Relaxed structures: Cmcm Hf3AlN(001) on Cmcm KCuO2(010)

5 cells of Hf3AlN(001) on 4 of KCuO2(010), with [5-10] along [20-1]; the film is strained by +4.4% and −4.5% in the plane and −0.2% along its normal. The learned potential PET-MAD placed the film on the substrate, for up to three pairs of terminations. DFT then relaxed up to 6 Å on each side of the interface, with the rest of the substrate held and the rest of the film rigid, and the same atoms of each slab alone.

The interface (15 Al, 32 Cu, 45 Hf, 32 K, 15 N and 64 O atoms), relaxed in r2SCAN+rVV10:
203
Lattice="8.6021 5.4063 0 -8.6021 5.4063 0 0 0 50.4" pbc="T T F"
K -2.145 1.352 7.355
K -6.446 6.758 7.355
K -2.145 6.758 7.355
K 2.156 6.758 7.355
O 0.006 0.027 8.27
O 0.005 2.677 8.271
O -4.295 5.433 8.27
O 0.006 5.434 8.27
O 4.307 5.434 8.27
O -4.296 8.083 8.271
O 0.005 8.083 8.271
O 4.306 8.083 8.271
Cu 0.002 1.351 9.523
Cu -4.299 4.055 9.452
Cu 0.003 4.055 9.452
Cu 4.303 4.055 9.452
Cu -4.299 6.758 9.523
Cu 0.003 6.758 9.523
Cu 4.303 6.758 9.523
Cu 0.002 9.462 9.452
O -4.303 2.732 10.703
O -0.002 2.732 10.703
O 4.3 2.732 10.703
O -4.3 5.377 10.704
O 0.001 5.377 10.704
O 4.302 5.377 10.704
O -0.001 8.139 10.703
O 0.001 10.783 10.704
K -6.446 4.053 11.789
K -2.145 4.053 11.789
K 2.156 4.053 11.789
K -2.145 9.459 11.789
K 0 1.352 12.954
K -4.301 6.758 12.954
K 0 6.758 12.954
K 4.301 6.758 12.954
O -2.151 2.678 14.045
O 2.151 2.678 14.045
O -6.452 5.432 14.045
O -2.151 5.432 14.045
O 2.151 5.432 14.045
O 6.452 5.432 14.045
O -2.151 8.084 14.045
O 2.15 8.084 14.045
Cu -6.452 4.055 15.238
Cu -2.151 4.055 15.238
Cu 2.151 4.055 15.238
Cu 6.452 4.055 15.238
Cu -2.151 1.352 15.298
Cu 2.151 1.352 15.298
Cu -2.151 6.758 15.298
Cu 2.151 6.758 15.298
O -2.151 2.729 16.491
O 2.151 2.729 16.491
O -6.452 5.381 16.491
O -2.151 5.381 16.491
O 2.151 5.381 16.491
O 6.451 5.381 16.491
O -2.151 8.135 16.491
O 2.151 8.135 16.491
K -4.301 4.055 17.582
K 0 4.055 17.582
K 4.301 4.055 17.582
K 0 9.461 17.582
K -2.151 1.352 18.75
K 2.151 1.352 18.75
K -2.151 6.758 18.75
K 2.151 6.758 18.75
O 0 0.025 19.84
O 0 2.678 19.84
O -4.301 5.432 19.84
O 0 5.432 19.84
O 4.301 5.432 19.84
O -4.301 8.084 19.84
O 0 8.084 19.84
O 4.301 8.084 19.84
Cu -4.301 4.055 21.034
Cu 0 4.055 21.034
Cu 4.301 4.055 21.034
Cu 0 9.461 21.034
Cu 0 1.352 21.093
Cu -4.301 6.758 21.093
Cu 0 6.758 21.093
Cu 4.301 6.758 21.093
O -4.301 2.729 22.287
O 0 2.729 22.287
O 4.301 2.729 22.287
O -4.301 5.381 22.287
O 0 5.381 22.287
O 4.301 5.381 22.287
O 0 8.135 22.287
O 0 10.787 22.287
K -6.452 4.055 23.377
K -2.151 4.055 23.377
K 2.151 4.055 23.377
K 6.452 4.055 23.377
K 0.002 1.343 24.523
K -4.3 6.749 24.524
K 0.006 6.758 24.524
K 4.3 6.759 24.524
O -2.118 2.662 25.606
O 2.153 2.668 25.61
O -6.452 5.432 25.604
O -2.114 5.43 25.606
O 2.154 5.431 25.614
O 6.417 5.43 25.606
O -2.18 8.068 25.606
O 2.15 8.067 25.609
Cu -2.078 4.047 26.779
Cu 2.159 4.05 26.788
Cu 6.392 4.047 26.78
Cu 2.153 9.455 26.779
Cu -6.447 6.747 26.858
Cu -2.143 6.746 26.859
Cu 2.155 6.749 26.866
Cu 6.455 6.746 26.859
O -2.074 2.719 28.022
O 2.162 2.718 28.026
O -6.445 5.369 28.039
O -2.071 5.37 28.042
O 6.391 5.37 28.043
O -2.206 8.125 28.022
O 2.156 8.132 28.026
O 2.163 5.375 28.056
K -4.241 3.98 28.791
K -0.047 9.392 28.798
K 0.061 3.986 28.894
K 4.261 3.984 28.896
Al 2.18 2.853 31.72
Al -1.303 2.836 31.758
Al -2.942 8.244 31.755
Al 0.475 8.22 31.802
Al 3.888 8.221 31.803
Hf 0.471 0.6 32.014
Hf -4.712 6.007 32.016
Hf -1.284 5.974 31.979
Hf 2.18 5.963 31.955
Hf 5.642 5.972 31.977
Hf 0.454 4.091 33.636
Hf 3.905 4.091 33.637
Hf -6.422 4.102 33.671
Hf -2.99 4.1 33.664
Hf -1.251 9.506 33.662
N -8.142 5.538 34.108
N -4.702 5.538 34.109
N -1.26 5.53 34.089
N 2.18 5.524 34.075
N 5.62 5.53 34.088
Hf -1.267 1.519 34.468
Hf 2.18 1.525 34.472
Hf -2.975 6.926 34.468
Hf 0.464 6.914 34.461
Hf 3.897 6.913 34.461
Al -2.986 2.833 36.271
Al 0.457 2.838 36.271
Al 3.903 2.838 36.272
Hf -4.703 5.037 36.278
Hf -1.262 5.035 36.271
Hf 2.18 5.033 36.267
Hf 5.622 5.035 36.271
Al -1.256 8.24 36.271
Al 2.18 8.237 36.269
Hf 0.461 10.444 36.278
Hf -1.261 1.531 38.089
Hf 2.179 1.531 38.089
Hf -2.982 6.938 38.089
Hf 0.459 6.938 38.089
Hf 3.9 6.938 38.089
N -8.142 5.537 38.475
N -4.701 5.537 38.475
N -1.26 5.537 38.475
N 2.18 5.536 38.475
N 5.621 5.537 38.475
Hf -6.422 4.136 38.854
Hf -2.981 4.136 38.854
Hf 0.46 4.136 38.854
Hf 3.901 4.136 38.854
Hf -1.26 9.542 38.854
Hf 0.46 0.638 40.654
Al -1.26 2.862 40.687
Al 2.181 2.862 40.687
Hf -4.702 6.044 40.654
Hf -1.261 6.044 40.654
Hf 2.18 6.044 40.654
Hf 5.621 6.044 40.654
Al -2.98 8.268 40.687
Al 0.461 8.268 40.687
Al 3.901 8.268 40.687
Hf -6.421 4.163 42.492
Hf -2.98 4.163 42.492
Hf 0.46 4.163 42.492
Hf 3.901 4.163 42.492
Hf -1.26 9.57 42.492
N -8.151 5.631 42.954
N -4.71 5.631 42.954
N -1.269 5.631 42.954
N 2.172 5.631 42.954
N 5.612 5.631 42.954
Hf -1.267 1.556 43.163
Hf 2.174 1.556 43.163
Hf -2.987 6.963 43.163
Hf 0.454 6.963 43.163
Hf 3.895 6.963 43.163

The strained slab of Cmcm Hf3AlN(001) alone (15 Al, 45 Hf and 15 N atoms), relaxed in r2SCAN+rVV10:
75
Lattice="8.6021 5.4063 0 -8.6021 5.4063 0 0 0 25.6" pbc="T T F"
Al -1.261 2.834 7.068
Al 2.179 2.834 7.068
Al -2.982 8.241 7.068
Al 0.459 8.241 7.068
Al 3.9 8.241 7.068
Hf 0.459 0.561 7.369
Hf -4.702 5.967 7.369
Hf -1.261 5.967 7.369
Hf 2.18 5.967 7.369
Hf 5.62 5.967 7.369
Hf -6.422 4.067 9.021
Hf -2.982 4.067 9.021
Hf 0.459 4.067 9.021
Hf 3.9 4.067 9.021
Hf -1.261 9.474 9.021
N -8.143 5.509 9.462
N -4.702 5.509 9.462
N -1.261 5.509 9.462
N 2.18 5.509 9.462
N 5.621 5.509 9.462
Hf -1.261 1.498 9.827
Hf 2.18 1.498 9.827
Hf -2.981 6.904 9.827
Hf 0.46 6.904 9.827
Hf 3.9 6.904 9.827
Al -2.982 2.807 11.638
Al 0.459 2.807 11.638
Al 3.9 2.807 11.638
Hf -4.702 5.01 11.637
Hf -1.261 5.01 11.637
Hf 2.18 5.01 11.637
Hf 5.621 5.01 11.637
Al -1.261 8.213 11.638
Al 2.18 8.213 11.638
Hf 0.46 10.416 11.637
Hf -1.261 1.498 13.455
Hf 2.18 1.498 13.455
Hf -2.982 6.904 13.455
Hf 0.459 6.904 13.455
Hf 3.9 6.904 13.455
N -8.142 5.503 13.84
N -4.701 5.503 13.84
N -1.26 5.503 13.84
N 2.181 5.503 13.84
N 5.621 5.503 13.84
Hf -6.422 4.102 14.22
Hf -2.981 4.102 14.22
Hf 0.46 4.102 14.22
Hf 3.901 4.102 14.22
Hf -1.26 9.509 14.22
Hf 0.46 0.604 16.02
Hf -4.702 6.01 16.02
Hf -1.261 6.01 16.02
Hf 2.18 6.01 16.02
Hf 5.621 6.01 16.02
Al -1.26 2.829 16.052
Al 2.181 2.828 16.052
Al -2.98 8.235 16.052
Al 0.461 8.235 16.052
Al 3.902 8.235 16.052
Hf -6.421 4.13 17.857
Hf -2.98 4.13 17.857
Hf 0.46 4.13 17.857
Hf 3.901 4.13 17.857
Hf -1.26 9.536 17.857
N -8.151 5.598 18.32
N -4.71 5.598 18.32
N -1.269 5.598 18.32
N 2.172 5.598 18.32
N 5.612 5.598 18.32
Hf -1.267 1.523 18.528
Hf 2.174 1.523 18.528
Hf -2.987 6.929 18.528
Hf 0.454 6.929 18.528
Hf 3.895 6.929 18.528
